Relaxed point defects in PbZrO3 (Amm2)

Each is one defect in a periodic cell, named by the atoms that it adds and removes. Nearby atoms may have rearranged, and its site needn't be the most stable one. Unless it was free, the lattice is the bulk crystal's, which may come from another functional.

Zr in place of one Pb atom (O36Pb11Zr13), loosely relaxed in r2SCAN:
60
Lattice="-4.1341 -8.8408 -3.0121 4.1341 -8.8408 3.0121 -4.1341 -2.9469 9.0362" pbc="T T T"
O -4.188 -8.832 -0.801
Zr -2.067 -8.839 -0.46
Zr -0.36 -17.193 0.187
O -0.056 -15.182 0.231
O -2.209 -7.149 0.719
O -2.112 -13.134 0.812
O -2.073 -10.279 0.949
O -1.781 -4.333 0.951
O -4.134 -11.678 2.327
O 0.071 -6.215 2.268
O 0.03 -11.851 2.404
Zr 2.093 -11.685 2.549
Zr 2.124 -5.771 2.513
Zr -2.05 -11.726 2.589
Zr -2.031 -5.885 2.576
Pb -4.195 -14.558 2.937
Pb -0.065 -14.647 2.9
Pb 0.044 -8.67 2.917
Pb -0.102 -2.934 2.93
Pb -4.055 -8.875 2.991
O 2.268 -9.964 3.65
O -2.203 -7.495 3.828
O -2.208 -13.342 3.884
O -6.399 -10.206 3.854
O -1.815 -16.147 3.979
O -2.094 -10.262 3.965
O 2.009 -7.443 3.982
O -1.765 -4.451 3.96
O -0.026 -8.823 5.288
O -4.101 -14.986 5.382
O 0.053 -14.408 5.384
O -4.193 -9.096 5.424
Zr -2.03 -14.705 5.631
Zr -6.348 -8.866 5.561
Zr -2.082 -2.937 5.617
Zr -2.096 -8.862 5.667
Zr 1.977 -8.801 5.731
Pb -4.261 -6.007 5.837
Pb -4.188 -11.757 5.909
Pb -0.116 -11.801 5.934
Pb -4.083 -17.457 5.988
O -6.409 -10.82 6.599
O 2.075 -10.523 6.785
O -2.195 -7.218 6.827
O -2.208 -13.16 6.928
O -1.78 -16.21 7.002
O -1.932 -10.396 7.002
O -6.019 -7.441 7.008
O -1.754 -4.398 7.018
O -5.872 -13.427 7.122
O 0.037 -12.119 8.249
O -4.095 -5.59 8.237
O -4.101 -11.541 8.448
Zr -2.102 -5.873 8.606
Zr -2.017 -11.793 8.668
Pb -4.203 -14.632 8.769
Pb -4.341 -8.714 8.826
O -2.162 -13.512 9.739
O -2.355 -7.578 9.772
O -1.448 -10.713 10.395

Zr in place of one Pb atom (O36Pb11Zr13, charge -2), loosely relaxed in r2SCAN:
60
Lattice="-4.1341 -8.8408 -3.0121 4.1341 -8.8408 3.0121 -4.1341 -2.9469 9.0362" pbc="T T T"
Zr -2.095 -8.769 -0.423
Pb -4.098 -11.532 -0.198
O -4.172 -9.108 -0.213
Zr -0.009 -17.176 0.664
O -1.995 -7.145 0.812
O -2.045 -10.489 0.895
O -1.748 -13.34 1.034
O -1.865 -4.2 1.189
O -4.131 -11.904 2.269
O 0.021 -5.867 2.408
O 0.067 -11.417 2.523
Pb 0.133 -14.684 2.612
Zr -1.995 -11.812 2.576
Zr 2.084 -5.899 2.616
Zr -2.082 -5.847 2.568
Zr 2.139 -11.727 2.66
Pb -3.955 -8.855 2.904
Pb 0.047 -8.763 2.85
Pb -4.14 -14.607 3.021
O -6.076 -10.091 3.743
O 2.542 -10.063 3.748
O -1.933 -7.535 3.815
O 1.896 -7.506 3.895
O -2.245 -13.352 3.977
O -2.336 -10.32 3.952
O -2.299 -4.484 4.049
O -2.413 -16.259 4.099
O -0.008 -9.147 5.208
O -4.151 -8.568 5.304
O -4.239 -14.533 5.454
O -0.045 -15.007 5.589
Zr -2.051 -14.726 5.621
Zr -6.195 -8.876 5.586
Zr -2.038 -8.817 5.587
Zr 2.057 -8.781 5.64
Zr -2.039 -2.905 5.581
Pb -4.005 -5.753 5.82
Pb -4.028 -17.534 5.865
Pb -3.925 -11.808 5.88
Pb 0.13 -11.8 5.931
O 1.984 -10.576 6.783
O -6.023 -10.515 6.775
O -2.017 -13.158 6.892
O -6.715 -13.133 6.902
O -2.235 -10.366 6.927
O -1.872 -7.304 6.903
O -2.168 -4.496 6.9
O -2.509 -16.193 7.07
O -4.134 -6.203 8.176
O -4.131 -12.047 8.29
O -4.136 -18.259 8.419
O -0.022 -11.713 8.372
Zr -2.067 -11.768 8.622
Zr -2.151 -5.8 8.651
Pb -3.99 -14.599 8.964
Pb -4.029 -8.774 9.005
O -1.999 -13.461 9.809
O -2.283 -10.258 9.932
O -2.013 -7.426 9.974
O -2.394 -16.332 10.087

Zr in place of one Pb atom (O36Pb11Zr13, charge -1, atomic moments summing to 0.6 μB), loosely relaxed in r2SCAN:
60
Lattice="-4.1341 -8.8408 -3.0121 4.1341 -8.8408 3.0121 -4.1341 -2.9469 9.0362" pbc="T T T"
O -4.158 -8.913 -0.739
Zr -2.051 -8.835 -0.437
Zr -0.309 -17.223 0.231
O -0.073 -15.192 0.221
O -2.113 -13.142 0.822
O -2.223 -7.167 0.752
O -2.066 -10.32 0.943
O -1.849 -4.363 0.932
O -4.147 -11.688 2.308
O 0.047 -6.162 2.255
O 0.021 -11.865 2.413
Zr 2.087 -11.684 2.539
Zr 2.123 -5.802 2.518
Zr -2.057 -11.728 2.585
Zr -2.042 -5.88 2.591
Pb -0.013 -14.62 2.906
Pb 0.077 -8.629 2.906
Pb -4.132 -8.887 2.999
Pb -0.082 -2.898 2.952
O 2.325 -9.991 3.64
O -6.23 -10.146 3.803
O -2.143 -7.488 3.841
O -2.228 -13.353 3.875
O -1.833 -16.165 3.989
O -2.156 -10.285 3.977
O 1.912 -7.453 3.971
O -1.799 -4.448 3.978
O -0.012 -8.919 5.279
O -4.1 -15.012 5.397
O 0.044 -14.401 5.377
O -4.186 -8.985 5.457
Zr -6.379 -8.859 5.548
Zr -2.028 -14.681 5.624
Zr -2.084 -8.864 5.64
Zr -2.101 -2.953 5.639
Zr 1.995 -8.791 5.717
Pb -4.256 -6.081 5.824
Pb -0.076 -11.736 5.913
Pb -0.064 -5.735 5.929
Pb -4.106 -17.437 6
Pb -4.139 -11.715 5.962
O -6.362 -10.739 6.682
O 2.062 -10.53 6.78
O -2.114 -7.214 6.792
O -2.245 -13.166 6.926
O -1.722 -16.167 7.005
O -1.981 -10.421 6.964
O -1.757 -4.435 6.999
O -5.947 -13.4 7.084
O 0.026 -12.046 8.211
O -4.111 -5.91 8.245
O -4.095 -11.571 8.457
Zr -2.086 -5.865 8.594
Zr -2.001 -11.761 8.689
Pb -4.152 -14.64 8.791
Pb -4.315 -8.638 8.856
O -2.156 -13.496 9.758
O -2.286 -7.591 9.771
O -2.001 -16.24 9.96
O -1.586 -10.587 10.322

Zr in place of one Pb atom (O36Pb11Zr13, charge +1, atomic moments summing to 0.6 μB), relaxed in r2SCAN:
60
Lattice="-4.1341 -8.8408 -3.0121 4.1341 -8.8408 3.0121 -4.1341 -2.9469 9.0362" pbc="T T T"
O -4.136 -8.899 -0.851
Zr -2.051 -8.857 -0.446
Zr -0.222 -16.982 0.142
O -2.244 -7.172 0.735
O -2.275 -13.123 0.871
O -1.929 -10.288 0.953
O -1.863 -4.373 0.976
O -0.008 -6.161 2.231
O -4.143 -11.528 2.319
O 0.015 -11.924 2.39
Zr -2.046 -11.803 2.609
Zr 2.088 -11.676 2.623
Zr -2.087 -5.888 2.599
Zr 1.968 -5.77 2.551
Pb -0.045 -14.759 2.91
Pb -3.923 -8.989 2.928
Pb 0.05 -8.718 2.892
Pb -0.132 -2.951 2.97
O 2.151 -9.991 3.728
O -2.125 -7.496 3.84
O -2.262 -13.365 3.904
O -2.065 -10.259 3.941
O -6.38 -10.226 3.872
O -1.856 -16.194 3.97
O 2.15 -7.323 3.994
O -1.798 -4.408 3.954
O -4.124 -15.011 5.286
O 0.024 -8.738 5.299
O -0.006 -14.523 5.393
O -4.123 -8.978 5.359
Zr -2.074 -14.742 5.619
Zr -6.167 -8.827 5.593
Zr -2.032 -8.862 5.654
Zr 2.049 -8.853 5.658
Zr -2.082 -2.966 5.665
Pb -4.037 -17.599 5.945
Pb -0.051 -5.856 5.928
Pb -4.122 -11.903 5.95
Pb -0.085 -11.802 5.982
Pb -4.145 -5.964 5.955
O -6.466 -10.586 6.704
O -2.155 -7.24 6.832
O -2.263 -13.167 6.9
O 1.928 -10.465 6.863
O -2.205 -16.253 7.031
O -5.821 -13.315 7.033
O -1.814 -10.351 7.045
O -1.808 -4.477 6.987
O -6.04 -7.451 7.058
O 0.017 -12.13 8.3
O -4.099 -5.865 8.317
O -4.1 -11.509 8.399
O -4.171 -17.807 8.524
Zr -2.051 -5.881 8.627
Zr -2.029 -11.757 8.714
Pb -4.381 -8.676 8.83
Pb -4.112 -14.639 8.927
O -2.229 -13.498 9.8
O -2.091 -7.576 9.849
O -1.665 -10.633 10.358

Pb in place of one Zr atom (O36Pb13Zr11), loosely relaxed in r2SCAN:
60
Lattice="-4.1341 -8.8408 -3.0121 4.1341 -8.8408 3.0121 -4.1341 -2.9469 9.0362" pbc="T T T"
O -4.17 -8.823 -0.718
Pb -2.059 -8.843 -0.409
Pb -0.022 -11.805 -0.014
O -2.055 -13.192 0.923
O -2.073 -10.474 0.9
O -2.071 -7.208 0.899
O -2.057 -4.492 0.922
O -4.136 -11.807 2.338
O 0.002 -11.809 2.34
O 0.002 -5.858 2.342
Zr -2.065 -11.794 2.645
Zr 2.061 -11.788 2.638
Zr -2.067 -5.89 2.645
Zr 2.062 -5.896 2.639
Pb 0.012 -14.742 2.992
Pb -4.13 -8.842 2.989
Pb -0.005 -8.847 2.978
Pb -0.004 -2.971 2.99
O -2.062 -16.116 3.916
O -2.073 -13.354 3.926
O -6.201 -10.213 3.901
O -2.062 -10.229 3.921
O 2.048 -10.217 3.909
O -2.058 -7.459 3.916
O 2.04 -7.473 3.899
O -2.078 -4.327 3.92
O -4.132 -14.742 5.341
O 0 -14.729 5.348
O -4.13 -8.834 5.334
O -0.005 -8.833 5.343
Zr -6.198 -8.829 5.636
Zr -2.069 -8.843 5.646
Zr -2.068 -14.728 5.651
Zr 2.05 -8.841 5.654
Zr -2.064 -2.948 5.654
Pb -4.103 -11.779 5.986
Pb 0.007 -11.793 5.993
Pb -4.132 -5.894 6
Pb 0.004 -5.904 5.998
O -2.065 -16.304 6.926
O -6.2 -13.174 6.901
O -2.048 -13.17 6.928
O -6.19 -10.404 6.895
O -2.057 -10.41 6.919
O 2.076 -10.417 6.919
O -2.075 -7.28 6.934
O -2.081 -4.525 6.915
O -4.09 -11.786 8.325
O -4.133 -17.671 8.357
O 0.005 -11.772 8.358
O -4.134 -5.9 8.363
Zr -2.05 -11.79 8.665
Zr -2.065 -5.904 8.652
Pb -4.15 -8.839 9.02
Pb -0.001 -8.847 9.004
O -2.069 -16.116 9.939
O -2.048 -13.348 9.948
O -2.059 -10.222 9.943
O -2.064 -7.462 9.94
Pb -0.045 -11.795 11.997

Pb in place of one Zr atom (O36Pb13Zr11, charge +2), loosely relaxed in r2SCAN:
60
Lattice="-4.1341 -8.8408 -3.0121 4.1341 -8.8408 3.0121 -4.1341 -2.9469 9.0362" pbc="T T T"
O -4.143 -9.331 -0.751
Pb -2.103 -8.83 -0.408
O -2.594 -6.977 0.646
O -2.221 -13.014 0.753
O -1.578 -10.291 1.145
O -1.633 -4.34 1.07
O -1.442 -15.836 1.313
O 0.046 -12.617 2.431
O -4.112 -11.601 2.397
O 0.011 -6.206 2.372
Zr -2.12 -11.817 2.574
Zr 2.077 -11.823 2.609
Zr -2.077 -5.854 2.6
Zr 2.084 -5.848 2.601
Pb -0.129 -8.911 2.837
Pb -0.14 -3.047 2.792
Pb -4.228 -8.8 2.901
Pb -0.361 -14.755 3.024
O -2.211 -13.555 3.761
O 1.848 -10.144 3.848
O -2.257 -7.531 3.784
O -6.387 -10.197 3.879
O -1.66 -16.266 4.039
O -1.69 -10.396 3.999
O -1.92 -4.415 3.989
O -4.113 -15.055 5.312
O -0.027 -14.354 5.29
O -4.101 -9.137 5.319
O 0.046 -8.491 5.374
Zr -2.043 -8.887 5.6
Zr 2.058 -8.915 5.627
Zr -6.192 -8.818 5.618
Zr -2.108 -14.738 5.698
Zr -2.073 -2.966 5.654
Pb -4.113 -5.988 5.936
Pb -0.131 -5.912 5.907
Pb -0.09 -11.78 5.976
Pb -4.185 -11.715 5.99
O -6.371 -10.515 6.764
O 1.885 -10.426 6.919
O -2.266 -7.276 6.877
O -1.753 -16.245 6.984
O -2.28 -13.181 6.968
O -1.866 -10.352 7.003
O -5.82 -7.366 7.008
O -1.875 -4.465 7.016
O -5.835 -13.341 7.059
O -4.097 -17.349 8.31
O -0.021 -12.022 8.426
O -4.124 -11.392 8.383
O -4.126 -5.595 8.392
Zr -2.044 -5.9 8.635
Zr -2.079 -11.818 8.718
Pb -4.244 -14.695 8.833
Pb -0.043 -8.97 8.945
Pb -4.14 -8.736 8.9
O -2.262 -7.511 9.907
O -2.417 -13.391 9.989
O -1.779 -10.35 10.13
Pb 0.007 -11.784 11.894

Pb in place of one Zr atom (O36Pb13Zr11, charge +4), loosely relaxed in r2SCAN:
60
Lattice="-4.1341 -8.8408 -3.0121 4.1341 -8.8408 3.0121 -4.1341 -2.9469 9.0362" pbc="T T T"
O -4.121 -9.3 -0.776
Pb -2.081 -8.831 -0.458
O -2.543 -6.947 0.597
O -2.23 -13.001 0.771
O -1.696 -4.298 1.138
O -1.62 -10.258 1.178
O -1.437 -15.822 1.3
O 0.018 -6.208 2.364
O 0.019 -12.62 2.516
O -4.143 -11.526 2.472
Zr -2.156 -11.804 2.625
Zr 2.064 -11.837 2.619
Zr -2.066 -5.834 2.605
Zr 2.037 -5.837 2.674
Pb -0.114 -8.926 2.809
Pb -4.198 -8.755 2.82
Pb -0.189 -2.947 2.791
Pb -0.335 -14.734 3.03
O -2.272 -13.562 3.813
O 1.857 -10.139 3.839
O -2.24 -7.538 3.792
O -1.578 -16.268 4.049
O -5.892 -13.152 4.147
O -1.668 -10.424 4.104
O -1.885 -4.465 4.075
O -0.021 -14.353 5.32
O -4.086 -9.175 5.344
O 0.079 -8.416 5.321
O -4.076 -15.533 5.412
Zr 2.061 -8.898 5.602
Zr -6.196 -8.77 5.578
Zr -2.03 -8.808 5.563
Zr -2.121 -2.946 5.615
Zr -2.124 -14.747 5.691
Pb -4.22 -5.976 5.796
Pb -0.16 -5.916 5.791
Pb -4.3 -11.759 5.853
Pb -0.062 -11.807 5.909
O -2.569 -18.805 6.607
O -6.338 -10.564 6.613
O -2.22 -7.106 6.731
O 1.936 -10.5 6.818
O -2.265 -13.107 6.902
O -5.901 -7.409 7.027
O -1.598 -16.146 7.065
O -5.749 -13.434 7.065
O -1.474 -9.91 7.355
O -4.126 -17.264 8.233
O -0.016 -12.159 8.422
O -4.088 -11.348 8.366
O -4.117 -5.668 8.449
Zr -2.104 -5.907 8.558
Zr -2.074 -11.872 8.716
Pb -4.331 -14.69 8.81
Pb -4.227 -8.791 8.856
Pb -0.34 -8.896 9.031
O -2.186 -7.664 9.764
O -2.375 -13.377 9.994
O -1.68 -10.386 10.166
Pb -0.048 -11.787 11.85

Pb in place of one Zr atom (O36Pb13Zr11, charge -1, atomic moments summing to 0.9 μB), relaxed in r2SCAN:
60
Lattice="-4.1341 -8.8408 -3.0121 4.1341 -8.8408 3.0121 -4.1341 -2.9469 9.0362" pbc="T T T"
O -4.303 -8.393 -0.877
Pb -2.151 -8.817 -0.312
Pb -0.175 -11.773 -0.09
Pb -0.125 -5.889 -0.071
O -2.157 -10.792 0.794
O -2.167 -4.562 0.876
O -1.737 -13.467 1.172
O -1.484 -7.303 1.221
O -4.132 -12.1 2.334
O 0.005 -11.607 2.358
O -4.1 -6.223 2.391
O 0.038 -5.438 2.442
Zr 2.022 -11.806 2.629
Zr -2.102 -5.863 2.642
Zr -2.105 -11.8 2.655
Zr 2.03 -5.907 2.651
Pb -0.234 -14.686 2.831
Pb -4.333 -8.841 2.91
Pb -0.136 -8.759 2.891
Pb -0.157 -2.976 2.891
O -2.183 -16.021 3.82
O -2.22 -10.162 3.846
O 1.719 -7.515 3.839
O -2.221 -4.209 3.851
O -5.935 -10.332 4.023
O 2.301 -10.329 4.013
O -1.798 -1.409 4.047
O -1.761 -13.247 4.077
O -1.711 -7.299 4.082
O -4.122 -8.525 5.271
O -4.117 -14.526 5.381
O -0.031 -9.133 5.411
Zr -2.081 -14.723 5.619
Zr -2.106 -8.862 5.623
Zr -6.215 -8.82 5.631
Zr 1.995 -8.842 5.624
Zr -2.083 -2.948 5.633
Pb -0.151 -11.795 5.945
Pb -4.294 -5.869 5.938
Pb -0.176 -5.948 5.867
Pb -4.322 -11.793 5.969
O -6.369 -13.062 6.702
O -2.197 -16.4 6.815
O -2.178 -4.598 6.822
O -2.22 -10.467 6.883
O -1.733 -13.303 7.042
O -5.761 -10.203 7.017
O -1.836 -7.401 7.033
O -4.053 -12.213 8.304
O -4.12 -17.961 8.384
O 0.009 -11.506 8.382
O -4.128 -6.101 8.376
Zr -2.083 -5.919 8.614
Zr -2.087 -11.782 8.653
Pb -0.117 -8.793 8.983
O -2.128 -16.063 9.888
O -2.267 -10.181 9.914
O -1.822 -13.265 10.036
O -1.803 -7.335 10.079
Pb -0.135 -11.897 11.916

Pb in place of one Zr atom (O36Pb13Zr11, charge +1, atomic moments summing to 0.8 μB), loosely relaxed in r2SCAN:
60
Lattice="-4.1341 -8.8408 -3.0121 4.1341 -8.8408 3.0121 -4.1341 -2.9469 9.0362" pbc="T T T"
O -4.224 -9.435 -0.817
Pb -1.848 -8.772 -0.366
Pb -3.845 -11.857 -0.066
O -4.223 -8.383 0.245
O -1.966 -10.64 0.808
O -2.005 -4.713 0.797
O -2.266 -13.323 1.037
O 0.016 -12.042 2.287
O -0.02 -6.153 2.267
O -4.112 -11.6 2.402
Zr 2.115 -5.938 2.63
Zr -2.032 -11.769 2.665
Zr 2.081 -11.768 2.67
Zr -2.017 -5.756 2.702
Pb -0.026 -14.562 2.796
Pb -4.003 -14.798 2.971
Pb 0.088 -8.86 2.973
Pb -4.017 -8.735 2.989
O -1.872 -10.208 3.936
O 2.255 -7.515 3.906
O -2.198 -7.438 3.868
O -2.344 -16.064 3.951
O -2.022 -13.33 3.97
O -1.967 -4.314 3.977
O 1.699 -10.352 4.056
O -6.474 -10.291 4.075
O 0.1 -14.933 5.214
O 0.001 -8.514 5.281
O -4.09 -14.669 5.445
O -4.097 -9.01 5.444
Zr -1.963 -14.757 5.621
Zr -6.139 -8.783 5.664
Zr -2.025 -8.801 5.659
Zr 2.041 -8.828 5.662
Zr -2.011 -2.9 5.665
Pb -8.025 -11.655 5.802
Pb -3.965 -17.672 5.938
Pb -3.884 -11.927 5.901
Pb 0.041 -11.67 5.988
Pb -3.978 -5.79 6.039
O -1.926 -16.349 6.903
O -6 -13.006 6.857
O -1.699 -10.364 6.904
O -2.107 -13.195 6.95
O -6.602 -10.234 7.044
O -2.134 -7.274 7.022
O -2.127 -4.468 6.983
O 1.738 -10.288 7.079
O -3.899 -11.41 8.168
O -4.124 -17.361 8.426
O 0.053 -12.027 8.402
O -4.131 -5.807 8.468
Zr -1.947 -11.766 8.705
Zr -1.986 -5.806 8.689
Pb -3.948 -14.809 8.947
Pb -3.922 -8.601 8.924
O -1.97 -16.032 9.91
O -1.808 -10.156 9.93
O -2.186 -13.263 10.068
O -2.273 -7.317 10.073

Pb in place of one Zr atom (O36Pb13Zr11, charge +3, atomic moments summing to 0.9 μB), loosely relaxed in r2SCAN:
60
Lattice="-4.1341 -8.8408 -3.0121 4.1341 -8.8408 3.0121 -4.1341 -2.9469 9.0362" pbc="T T T"
Pb -2.049 -8.74 -0.901
O -4.096 -8.451 -0.42
O -2.11 -4.716 0.774
O -2.055 -13.081 0.882
O -2.11 -10.338 0.946
O -2.022 -9.031 1.403
O -4.064 -6.216 2.195
O -0.074 -6.005 2.224
O -0.003 -11.61 2.335
O -4.138 -11.731 2.355
Zr 2.032 -11.828 2.609
Zr 2.003 -5.831 2.594
Pb 0.012 -14.784 2.741
Zr -2.055 -11.855 2.683
Zr -2.087 -5.771 2.676
Pb -4.08 -8.818 2.993
Pb 0.007 -8.71 2.955
Pb -0.199 -2.873 2.981
O -1.964 -7.487 3.818
O -2.317 -16.097 3.91
O 2 -7.454 3.874
O -2.044 -4.279 3.91
O -2.072 -13.273 4.048
O -2.239 -10.3 3.998
O 2.343 -10.308 3.963
O -6.211 -10.249 4.099
O 0.04 -9.006 5.285
O -4.129 -14.521 5.419
O -4.126 -8.62 5.437
Zr -2.002 -14.793 5.612
Zr -6.209 -8.764 5.6
Zr -2.059 -8.801 5.606
Zr 2.103 -8.793 5.64
Pb -3.669 -11.925 5.724
Zr -2.074 -2.887 5.728
Pb -4.234 -5.819 5.924
Pb 0.002 -11.584 5.977
Pb -0.012 -5.946 5.998
O -6.584 -13.209 6.827
O -2.154 -16.27 6.947
O -1.947 -13.18 6.912
O -2.05 -10.394 6.899
O 2.144 -10.367 6.927
O -1.795 -7.308 6.938
O -2.24 -4.512 6.903
O -6.214 -9.738 7.429
O -4.112 -11.897 8.33
O 0.025 -11.629 8.322
O -4.144 -6.255 8.273
O -4.179 -17.534 8.43
Zr -2.062 -11.749 8.633
Zr -2.069 -5.883 8.571
Pb -4.049 -8.64 8.822
Pb -4.165 -14.924 8.863
Pb -0.069 -8.823 8.983
O -2.215 -15.875 9.789
O -2.063 -7.477 9.885
O -1.939 -10.257 9.989
O -1.706 -13.178 10.096
Pb -0.374 -11.841 11.663

Pb in place of one Zr atom (O36Pb13Zr11, charge -2), loosely relaxed in r2SCAN:
60
Lattice="-4.1341 -8.8408 -3.0121 4.1341 -8.8408 3.0121 -4.1341 -2.9469 9.0362" pbc="T T T"
O -4.451 -9.463 -1.046
Pb -2.253 -8.866 -0.221
O -2.117 -6.684 0.776
O -2.117 -13.19 0.943
O -1.348 -10.503 1.272
O -1.713 -4.051 1.281
O -4.091 -11.508 2.422
O 0.013 -6.013 2.399
O 0.063 -12.392 2.595
Zr 2.037 -5.867 2.629
Zr -2.078 -11.851 2.652
Zr 1.998 -11.778 2.666
Zr -2.102 -5.851 2.651
Pb -0.158 -8.931 2.804
Pb -0.186 -3.034 2.762
Pb -0.115 -14.735 2.877
Pb -4.336 -8.811 2.935
O 1.452 -10.196 3.836
O -6.298 -10.105 3.769
O -2.265 -13.483 3.899
O -2.297 -7.469 3.861
O 2.302 -7.409 3.941
O -1.783 -16.315 4.023
O -1.731 -10.337 4.054
O -1.812 -4.391 4.068
O -4.13 -15.096 5.291
O -0.02 -14.432 5.348
O -4.14 -9.073 5.341
O -0.059 -8.435 5.414
Zr -2.099 -14.717 5.624
Zr -2.084 -8.862 5.604
Zr -6.228 -8.798 5.612
Zr 1.97 -8.837 5.568
Zr -2.056 -2.956 5.62
Pb -0.034 -11.716 5.857
Pb -0.112 -5.882 5.927
Pb -4.34 -11.791 6.024
Pb -4.178 -5.945 6.011
O -6.392 -10.508 6.664
O 1.858 -10.495 6.819
O -2.306 -7.232 6.876
O -1.802 -16.215 6.99
O -5.744 -13.391 7.015
O -2.307 -13.202 6.961
O -1.748 -10.307 6.997
O -1.842 -4.433 7.013
O -5.945 -7.381 7.06
O -4.116 -17.497 8.315
O -4.047 -11.339 8.315
O 0.014 -12.031 8.424
O -4.14 -5.57 8.402
Zr -2.068 -11.804 8.628
Zr -2.08 -5.933 8.656
Pb -4.212 -14.672 8.881
Pb -4.21 -8.949 8.941
Pb -0.109 -8.906 8.914
O -2.349 -13.366 9.953
O -1.884 -10.255 9.959
O -2.166 -7.457 9.96
Pb -0.075 -11.696 11.869

One Pb vacancy (O36Pb11Zr12), loosely relaxed in r2SCAN:
59
Lattice="-4.1341 -8.8408 -3.0121 4.1341 -8.8408 3.0121 -4.1341 -2.9469 9.0362" pbc="T T T"
O -4.107 -8.938 -0.551
Zr -2.085 -8.855 -0.471
O -1.88 -10.47 0.831
O -2.261 -13.261 0.919
O -1.956 -7.265 0.852
O -2.182 -4.491 0.882
O 0.027 -12.132 2.186
O 0.019 -5.686 2.197
O -4.087 -11.619 2.343
Zr -1.996 -11.846 2.516
Zr 2.07 -11.783 2.536
Zr -1.998 -5.881 2.548
Zr 2.106 -5.918 2.509
Pb -4.353 -8.926 2.841
Pb -3.99 -14.829 2.929
Pb 0.128 -14.643 2.939
Pb 0.105 -3.1 2.939
Pb -0.025 -8.837 3.403
O -6.165 -10.197 3.833
O -1.656 -10.226 3.83
O -2.029 -16.14 3.864
O -2.072 -13.362 3.891
O 1.595 -10.247 3.899
O -1.684 -7.477 3.856
O 1.636 -7.499 3.873
O -1.98 -4.326 3.881
O -4.081 -8.85 5.15
O -4.105 -14.92 5.293
O 0.048 -14.779 5.372
Zr -2.02 -14.703 5.609
Zr -6.195 -8.916 5.639
Zr 2.19 -8.866 5.633
O -0.027 -8.803 5.627
Zr -2.115 -8.87 5.742
Zr -2.035 -3.017 5.663
Pb -4.005 -17.538 5.93
Pb -4.121 -11.869 6.028
Pb 0.174 -11.738 5.982
Pb -4.118 -5.956 6.027
O -2.074 -16.359 6.827
O 1.998 -10.416 6.901
O -5.976 -7.334 6.898
O -2.261 -7.313 6.948
O -1.977 -4.555 6.925
O -5.903 -13.245 6.984
O -2.162 -13.238 6.96
O -5.969 -10.368 6.975
O -2.12 -10.428 6.955
O -4.112 -17.648 8.417
O 0.031 -11.872 8.361
O -4.072 -11.804 8.39
O -4.148 -5.838 8.428
Zr -2.02 -11.793 8.683
Zr -2.068 -5.856 8.658
Pb -4.108 -14.576 8.83
Pb -4.128 -8.98 8.89
O -2.194 -13.394 9.931
O -2.162 -10.23 9.944
O -1.982 -7.424 9.959

One Pb vacancy (O36Pb11Zr12, charge +2), loosely relaxed in r2SCAN:
59
Lattice="-4.1341 -8.8408 -3.0121 4.1341 -8.8408 3.0121 -4.1341 -2.9469 9.0362" pbc="T T T"
Zr -2.139 -8.88 -0.515
O -4.127 -8.846 -0.165
O -2.026 -4.775 0.64
O -1.7 -13.175 0.944
O -1.698 -10.334 0.979
O -1.557 -7.48 1.079
O -4.201 -11.865 2
O -4.077 -6.235 2.169
Zr -2.103 -5.983 2.423
Zr -2.043 -11.752 2.537
Zr 2.112 -11.809 2.567
Pb -0.247 -8.914 2.552
Zr 2.052 -5.858 2.605
O -0.055 -5.083 2.636
Pb -0.095 -14.413 2.664
O 0.052 -11.842 2.721
Pb -4.31 -8.83 2.787
Pb -0.679 -3.017 2.938
O -2.552 -4.117 3.539
O -2.052 -13.396 3.812
O -2.293 -10.189 3.846
O -2.368 -16.252 3.977
O 1.814 -7.367 4.04
O -1.731 -7.341 3.97
O -5.865 -10.276 4.075
O 2.612 -10.765 4.354
O 0.088 -9.547 5.303
Zr -2.003 -14.737 5.51
Zr -2.06 -8.786 5.519
Zr 2.135 -8.747 5.521
O -4.063 -8.545 5.542
O -4.046 -14.538 5.57
Zr -6.317 -8.915 5.627
Pb -4.445 -6.109 5.798
Zr -2.123 -2.884 5.84
Pb -3.928 -11.922 5.93
Pb -0.029 -5.901 5.857
Pb -0.071 -11.452 6.341
O -1.649 -13.008 6.714
O -2 -16.254 6.938
O -1.881 -4.539 6.897
O -1.971 -10.361 6.963
O -1.566 -7.395 6.984
O -6.212 -13.294 7.072
O 2.006 -10.407 7.056
O -6.033 -10.195 7.202
O -4.038 -11.976 8.224
O -4.081 -6.174 8.176
O -4.17 -17.78 8.376
O -0.019 -11.588 8.581
Pb -4.348 -8.9 8.587
Zr -2.115 -5.834 8.605
Pb -4.377 -14.694 8.678
Pb -0.106 -8.495 8.771
Zr -2.121 -11.704 8.861
O -2.118 -16.088 9.879
O -1.838 -7.393 9.947
O -2.131 -13.297 10.076
O -2.519 -10.214 10.1
